Triclinic LiCd2GaSe3S from first principles

LiCd2GaSe3S was derived from LiCd2GaS4 (I-42m; itself a constructed crystal) by replacing 75% of the S by Se in an ordered pattern, then rearranging the Ga and Cd atoms into a pattern of space group P1.

Method
Structure relaxed by HSE06 in the program VASP. Relaxed separately: r2SCAN (VASP).

Computing times, on virtual CPUs of a shared Intel Xeon server
Method | k-points | One run
HSE06 (VASP) | 2×2×2 | 4.7 min on 16 CPUs
r2SCAN (VASP) | 4×4×3 | 4.3 min on 8 CPUs
One run is the wall time to compute the 16-atom cell from scratch, at fixed geometry with those k-points, plus any analysis of its bands, orbitals and charges, which differs between methods. Semilocal runs correct the energies, forces and stresses of HSE06 (VASP) for a coarse k-mesh, and a single run's time leaves them out.

The formation energy's elemental references include the S8 molecule. The HSE06 k-mesh is coarse, which can put its gap about 0.05 eV off.

Structure
The crystal is triclinic, P1 (No. 1), with a = 7.124 Å, b = 7.132 Å, c = 8.408 Å, α = 89.8°, β = 89.7°, γ = 71.7°. Its sites are Li (0.994, 0.996, 0.984), (0.499, 0.492, 0.489); Se (0.355, 0.387, 0.765), (0.887, 0.898, 0.240), (0.852, 0.381, 0.987), (0.391, 0.857, 0.498), (0.363, 0.857, 0.003), (0.880, 0.386, 0.520); S (0.388, 0.384, 0.231), (0.889, 0.851, 0.760); Ga (0.484, 0.505, 0.003), (0.985, 0.515, 0.756); Cd (0.009, 0.991, 0.512), (0.505, 0.004, 0.247), (0.007, 0.515, 0.250), (0.511, 0.982, 0.753).

Properties
Property | Method and value
Band gap (eV) | HSE06 gives 1.98, r2SCAN gives 1.45
Formation energy (eV/atom) | HSE06 gives −0.883, r2SCAN gives −0.904
Volume per atom (Å³) | HSE06 gives 25.35, r2SCAN gives 25.23

In HSE06 the gap is direct in this ordered cell; the valence edge is mainly Se p. PBEsol in the program GPAW disagrees on the band gap, giving 0.93 eV.

Stability
At 0 K, the machine-learned potential PET-OMat-S+D3(BJ) finds no imaginary vibration at the zone centre. In HSE06 another ordering, of space group Cm, lies 22 meV/atom lower.